Relaxed point defects in YMoN2 (Pnma)

Each is one defect in a periodic cell, named by the atoms that it adds and removes. Nearby atoms may have rearranged, and its site needn't be the most stable one. Unless it was free, the lattice is the bulk crystal's, which may come from another functional.

Se in place of one N atom (Mo24N47SeY24), relaxed in r2SCAN:
96
Lattice="-5.7046 -9.5689 0 0 -19.1378 0 11.4093 9.5689 10.5476" pbc="T T T"
N -1.302 -18.339 0.116
N -1.37 -15.14 0.074
N -1.398 -11.991 0.102
N -1.394 -8.77 0.08
N -1.398 -5.549 0.102
N -1.37 -2.4 0.074
Mo -2.499 -23.112 0.975
Mo -2.458 -19.964 1.008
Mo -2.459 -16.714 1.008
Mo -2.499 -13.566 0.975
Mo -2.508 -10.365 0.978
Mo -2.508 -7.175 0.978
Y 0.443 -15.138 1.543
Y 0.453 -8.77 1.547
Y 0.443 -2.402 1.543
Y 0.459 -18.339 1.556
Y 0.448 -11.958 1.564
Y 0.448 -5.582 1.564
N -0.935 -19.948 2.631
N -0.935 -16.73 2.631
N 1.916 -16.736 2.637
N -0.938 -13.552 2.639
N 1.909 -13.558 2.637
N -0.934 -10.361 2.634
N 1.916 -10.371 2.647
N -0.934 -7.179 2.634
N 1.916 -7.169 2.647
N -0.938 -3.988 2.639
N 1.909 -3.982 2.637
N 1.916 -0.804 2.637
Y 3.31 -15.144 3.71
Y 3.298 -11.972 3.731
Y 3.275 -8.77 3.704
Y 3.298 -5.568 3.731
Y 3.309 -2.397 3.71
Y 3.301 0.799 3.714
Mo 0.349 -19.956 4.266
Mo 0.349 -16.722 4.267
Mo 0.372 -13.559 4.303
Mo 0.383 -10.37 4.304
Mo 0.383 -7.17 4.304
Mo 0.372 -3.981 4.303
N 1.423 -18.339 5.161
N 1.49 -15.141 5.19
N 1.488 -11.964 5.201
N 1.492 -8.77 5.199
N 1.488 -5.576 5.201
N 1.49 -2.399 5.19
N 4.264 -16.741 5.315
N 4.194 -10.413 5.305
N 4.194 -7.127 5.306
N 4.264 -0.8 5.315
N 4.241 -13.553 5.352
N 4.241 -3.987 5.352
Mo 5.209 -8.77 6.073
Mo 5.361 -15.135 6.241
Mo 5.355 -11.96 6.24
Mo 5.355 -5.581 6.24
Mo 5.361 -2.405 6.241
Mo 5.36 0.799 6.249
Y 2.539 -20.032 6.74
Y 2.539 -16.646 6.74
Y 2.408 -13.537 6.827
Y 2.4 -10.369 6.821
Y 2.401 -7.171 6.821
Y 2.408 -4.003 6.827
N 3.849 -18.339 7.919
N 3.808 -15.136 7.914
N 6.651 -15.149 7.916
N 3.779 -11.977 7.919
N 6.641 -11.962 7.912
N 3.769 -8.77 7.904
Se 6.67 -8.77 7.936
N 3.778 -5.563 7.919
N 6.64 -5.578 7.912
N 3.808 -2.404 7.914
N 6.651 -2.391 7.916
N 6.656 0.799 7.909
Y 5.279 -16.745 9.004
Y 5.26 -13.572 8.998
Y 5.26 -3.968 8.998
Y 5.279 -0.795 9.004
Y 5.12 -10.474 9.095
Y 5.119 -7.066 9.095
Mo 8.191 -11.954 9.588
Mo 8.192 -5.586 9.588
Mo 8.166 -2.404 9.587
Mo 8.169 0.799 9.574
Mo 8.166 4.001 9.587
Mo 8.312 -8.77 9.715
N 7.07 -16.738 10.484
N 7.07 -13.535 10.482
N 7.107 -10.368 10.496
N 7.107 -7.172 10.496
N 7.07 -4.005 10.482
N 7.07 -0.802 10.484
